Relaxed surfaces of PAgN2 (I-42d)

Miller indices refer to the conventional cell with roughly a = 4.8 Å, c = 7.5 Å. A slab's termination, or an adsorbate's site, needn't be the most stable one. Unless it was free, the lattice is the bulk crystal's, which may come from another functional.

A (101) slab (6 Ag, 12 N and 6 P atoms), relaxed in r2SCAN with the first 8 atoms held:
24
Lattice="4.8682 0 0 -2.4341 4.4483 0 0 0 25.6055" pbc="T T F"
Ag 0 0.452 11.275
N 0.592 3.456 11.784
Ag 2.434 2.011 12.293
N 1.217 0.223 13.326
P 0 3.569 13.312
N -0.592 2.124 13.821
P 0 0.679 14.331
N 1.217 4.024 14.317
Ag -0.392 3.178 7.316
N 2.967 1.662 7.691
Ag 4.509 0.089 7.825
P 2.43 1.754 9.21
N 1.196 2.865 9.269
N 1.8 0.311 9.747
P -0.033 3.323 10.243
N 3.611 2.223 10.322
Ag 2.443 2.194 15.251
N 0.637 0.784 15.835
Ag 0.209 3.828 16.422
P 0.298 0.869 17.445
N -0.689 2.125 17.785
P 2.629 2.407 17.78
N 2.14 3.902 17.989
N 1.697 1.202 18.178

A (100) slab (10 Ag, 20 N and 10 P atoms), relaxed in r2SCAN:
40
Lattice="4.8682 0 0 0 7.4465 0 0 0 26.5706" pbc="T T F"
Ag 2.419 7.02 7.077
N 4.563 6.859 7.32
N 1.402 4.855 7.869
Ag 0.517 1.321 8.145
P 0.117 5.776 8.388
P 2.395 4.102 8.813
N 3.911 4.509 8.86
N 1.903 2.726 9.495
N 0.653 6.439 9.805
N 3.676 0.925 10.265
P 2.479 1.83 10.828
P 0.002 0.025 10.872
Ag 0.024 3.718 10.86
Ag 2.464 5.679 10.854
N 1.211 0.993 11.447
N 3.008 2.84 12.024
N 4.245 6.545 12.103
N 1.209 4.654 12.695
Ag 2.434 0.049 13.285
Ag 0 1.898 13.285
P 2.434 3.732 13.285
P 0 5.593 13.285
N 3.659 4.654 13.876
N 1.86 2.84 14.546
N 0.624 6.545 14.468
N 3.657 0.993 15.123
P 4.866 0.025 15.698
P 2.389 1.83 15.742
Ag 4.844 3.718 15.711
Ag 2.404 5.679 15.716
N 1.192 0.925 16.306
N 4.215 6.439 16.765
N 2.965 2.726 17.076
N 0.957 4.509 17.711
P 2.473 4.102 17.758
P 4.752 5.776 18.183
Ag 4.352 1.321 18.426
N 3.466 4.855 18.701
N 0.305 6.859 19.25
Ag 2.449 7.02 19.494

A (213) slab (28 Ag, 56 N and 28 P atoms), relaxed in r2SCAN with the first 44 atoms held:
112
Lattice="10.1415 0 0 2.3369 10.6319 0 0 0 25.8344" pbc="T T F"
P 2.734 2.743 10.667
P 7.805 2.743 10.667
N 1.75 4.058 10.672
N 6.821 4.058 10.672
P 5.269 4.415 11.076
P 10.34 4.415 11.076
N 2.351 8.415 11.07
N 7.421 8.415 11.07
Ag 2.734 6.086 11.485
Ag 7.805 6.086 11.485
Ag 5.269 7.758 11.894
Ag 10.34 7.758 11.894
N 2.549 1.94 12.087
N 7.62 1.94 12.087
N 4.285 9.933 12.11
N 9.356 9.933 12.11
N 4.484 0.113 12.309
N 9.555 0.113 12.309
P 2.734 9.43 12.303
P 7.805 9.43 12.303
P 2.932 0.47 12.713
P 8.003 0.47 12.713
N 5.084 4.471 12.707
N 10.155 4.471 12.707
Ag 5.468 2.142 13.122
Ag 10.538 2.142 13.122
Ag 2.932 3.814 13.531
Ag 8.003 3.814 13.531
N 1.949 5.988 13.747
N 7.019 5.988 13.747
N 2.549 8.627 13.724
N 7.62 8.627 13.724
P 5.468 5.486 13.94
P 10.538 5.486 13.94
N 4.484 6.801 13.946
N 9.555 6.801 13.946
N 2.748 0.526 14.344
N 7.818 0.526 14.344
P 2.932 7.157 14.349
P 8.003 7.157 14.349
Ag 5.468 8.829 14.759
Ag 10.538 8.829 14.759
Ag 2.932 10.501 15.168
Ag 8.003 10.501 15.168
N 1.58 0.523 7.341
N 6.65 0.523 7.341
N 4.116 1.434 7.45
N 9.187 1.434 7.45
Ag 4.871 3.558 7.72
Ag 9.942 3.558 7.72
N 4.655 5.605 7.824
N 9.726 5.605 7.824
P 0.112 0.311 7.862
P 5.183 0.311 7.862
P 2.51 1.784 7.878
P 7.58 1.784 7.878
Ag 2.43 5.047 8.083
Ag 7.501 5.047 8.083
N 7.092 9.677 8.692
N 12.163 9.677 8.692
N 6.611 7.066 8.875
N 11.682 7.066 8.875
P 5.034 6.607 9.03
P 10.105 6.607 9.03
N 4.07 7.939 9.027
N 9.141 7.939 9.027
P 2.531 8.223 9.414
P 7.602 8.223 9.414
N 2.368 1.638 9.526
N 7.439 1.638 9.526
Ag 5.01 9.899 9.784
Ag 10.081 9.899 9.784
Ag 5.298 1.141 10.325
Ag 10.369 1.141 10.325
N 4.283 3.233 10.467
N 9.354 3.233 10.467
N 4.87 5.896 10.527
N 9.941 5.896 10.527
N 4.71 1.999 15.42
N 9.78 1.999 15.42
N 5.261 4.674 15.365
N 10.332 4.674 15.365
P 3.134 1.567 15.564
P 8.205 1.567 15.564
N 2.179 2.865 15.586
N 7.25 2.865 15.586
N 2.664 7.332 15.913
N 7.734 7.332 15.913
P 5.699 3.229 16.011
P 10.77 3.229 16.011
N 2.86 0.641 16.95
N 7.931 0.641 16.95
Ag 4.092 5.645 16.994
Ag 9.162 5.645 16.994
P 5.583 9.723 17.142
P 10.654 9.723 17.142
P 2.953 8.024 17.345
P 8.024 8.024 17.345
N 4.53 8.613 17.377
N 9.601 8.613 17.377
N 7.128 9.471 17.489
N 12.199 9.471 17.489
N 5.6 3.323 17.656
N 10.671 3.323 17.656
Ag 0.61 1.043 17.96
Ag 5.681 1.043 17.96
Ag 3.372 3.17 18.08
Ag 8.442 3.17 18.08
Ag 1.528 5.23 18.212
Ag 6.599 5.23 18.212
N 2.806 6.9 18.455
N 7.876 6.9 18.455

A (112) slab (10 Ag, 20 N and 10 P atoms), relaxed in r2SCAN with the first 16 atoms held:
40
Lattice="5.0708 0 0 0 6.8847 0 0 0 27.038" pbc="T T F"
N 2.748 2.163 12.255
N 0.212 6.442 12.255
N 4.682 3.885 12.905
N 2.147 4.721 12.905
Ag 3.131 0 13.212
Ag 0.595 1.721 13.212
P 3.131 3.442 13.212
P 0.595 5.164 13.212
N 2.946 3 14.783
N 0.411 5.606 14.783
N 2.346 0.442 15.432
N 4.881 1.279 15.432
P 0.794 0 15.739
P 3.329 1.721 15.739
Ag 0.794 3.442 15.739
Ag 3.329 5.164 15.739
Ag 0.172 1.761 7.213
N 2.469 2.063 7.195
Ag 2.365 0 7.649
N 4.291 3.862 7.833
N 1.795 4.703 7.954
P 2.743 3.286 8.148
P 0.31 4.74 8.524
N 4.98 5.744 9.67
N 2.581 3.037 9.793
N 1.956 0.444 10.38
N 4.496 1.316 10.387
P 0.415 0.073 10.696
P 2.946 1.711 10.685
Ag 0.459 3.369 10.71
Ag 2.905 5.202 10.673
N 3.106 2.213 17.219
N 0.558 6.342 17.304
P 1.059 4.891 17.799
N 2.6 4.697 18.1
N 0.029 3.783 18.202
P 3.488 3.267 18.384
Ag 4.324 0.654 18.8
N 3.405 2.559 19.801
Ag 1.197 2.334 19.949

A (301) slab (28 Ag, 56 N and 28 P atoms), relaxed in r2SCAN with the first 38 atoms held:
112
Lattice="9.7365 0 0 -2.4341 11.4319 0 0 0 25.4988" pbc="T T F"
P 0 7.276 10.966
P 4.868 7.276 10.966
N 3.026 2.469 11.164
N 7.894 2.469 11.164
P 2.434 9.095 11.362
P 7.302 9.095 11.362
N 1.217 8.059 11.742
N 6.085 8.059 11.742
Ag 0 10.914 11.758
Ag 4.868 10.914 11.758
N -0.592 6.107 11.957
N 4.277 6.107 11.957
Ag 0 1.301 12.155
Ag 4.868 1.301 12.155
N 1.217 4.155 12.171
N 6.085 4.155 12.171
P 2.434 3.12 12.551
P 7.302 3.12 12.551
N -1.843 9.745 12.749
N 3.026 9.745 12.749
P 0 4.939 12.948
P 4.868 4.939 12.948
N 3.651 3.903 13.327
N 8.519 3.903 13.327
Ag 2.434 6.757 13.344
Ag 7.302 6.757 13.344
N 1.843 1.951 13.542
N 6.711 1.951 13.542
Ag 0 8.576 13.74
Ag 4.868 8.576 13.74
N 3.651 -0.001 13.757
N 8.519 -0.001 13.757
P 2.434 10.395 14.137
P 7.302 10.395 14.137
N 0.592 5.589 14.335
N 5.46 5.589 14.335
P 2.434 0.782 14.533
P 7.302 0.782 14.533
N -0.121 7.437 7.269
N 1.573 5.39 7.525
N 6.348 5.506 7.488
Ag 1.31 9.06 7.55
Ag 0.011 2.429 7.613
Ag 4.922 2.372 7.648
Ag -1.453 8.946 7.634
Ag 5.168 10.717 7.709
N 7.388 10.723 7.902
N 2.999 10.487 8.03
P 0.252 6.171 8.124
Ag 3.863 8.339 8.097
N -0.841 4.83 8.191
P 4.985 6.137 8.166
P 2.492 4.428 8.318
P 7.331 4.584 8.3
N 4.056 4.669 8.337
N 1.983 2.966 8.717
N 6.858 3.087 8.709
N 3.721 0.985 8.952
N 8.552 1.105 9.01
P 2.471 11.305 9.34
P 7.278 11.378 9.375
P 2.518 1.727 9.745
N 0.657 6.516 9.683
N 5.528 6.535 9.677
P 7.311 1.834 9.767
N 1.261 0.739 10.062
N 6.092 0.823 10.09
Ag -0.024 3.709 10.211
Ag 4.861 3.655 10.28
N 1.834 10.289 10.44
N 6.692 10.32 10.469
Ag 2.449 5.605 10.598
Ag 7.321 5.652 10.573
N -1.227 8.279 10.607
N 3.642 8.273 10.58
Ag 0.01 2.438 14.892
Ag 4.889 2.421 14.934
N -1.225 11.215 14.918
N 3.64 11.214 14.889
N 1.844 9.164 15.032
N 6.683 9.215 15.064
Ag 2.479 4.443 15.237
Ag 7.231 4.318 15.276
N -1.217 7.281 15.369
N 3.698 7.273 15.468
P -0.01 6.268 15.699
N 3.097 1.526 15.821
N 7.955 1.54 15.818
P 4.967 6.291 15.782
P 2.416 8.102 16.128
P 7.334 8.195 16.152
N 1.23 6.966 16.481
N 6.169 7.062 16.549
N -0.525 5.042 16.737
N 4.489 5.024 16.83
N 1.612 3.411 17.133
P 4.913 3.503 17.21
P 0.041 3.606 17.161
P 2.549 1.946 17.325
N 6.469 3.214 17.333
P 7.554 1.871 17.383
Ag -1.003 11.162 17.401
N -1.868 9.007 17.462
N 2.532 8.732 17.613
Ag 0.3 8.771 17.784
Ag 7.274 5.624 17.872
Ag 2.542 5.727 17.894
Ag 6.184 10.424 17.95
Ag 3.424 10.514 17.876
N 3.901 2.595 18.003
N 8.888 2.635 17.978
N 7.177 0.602 18.232
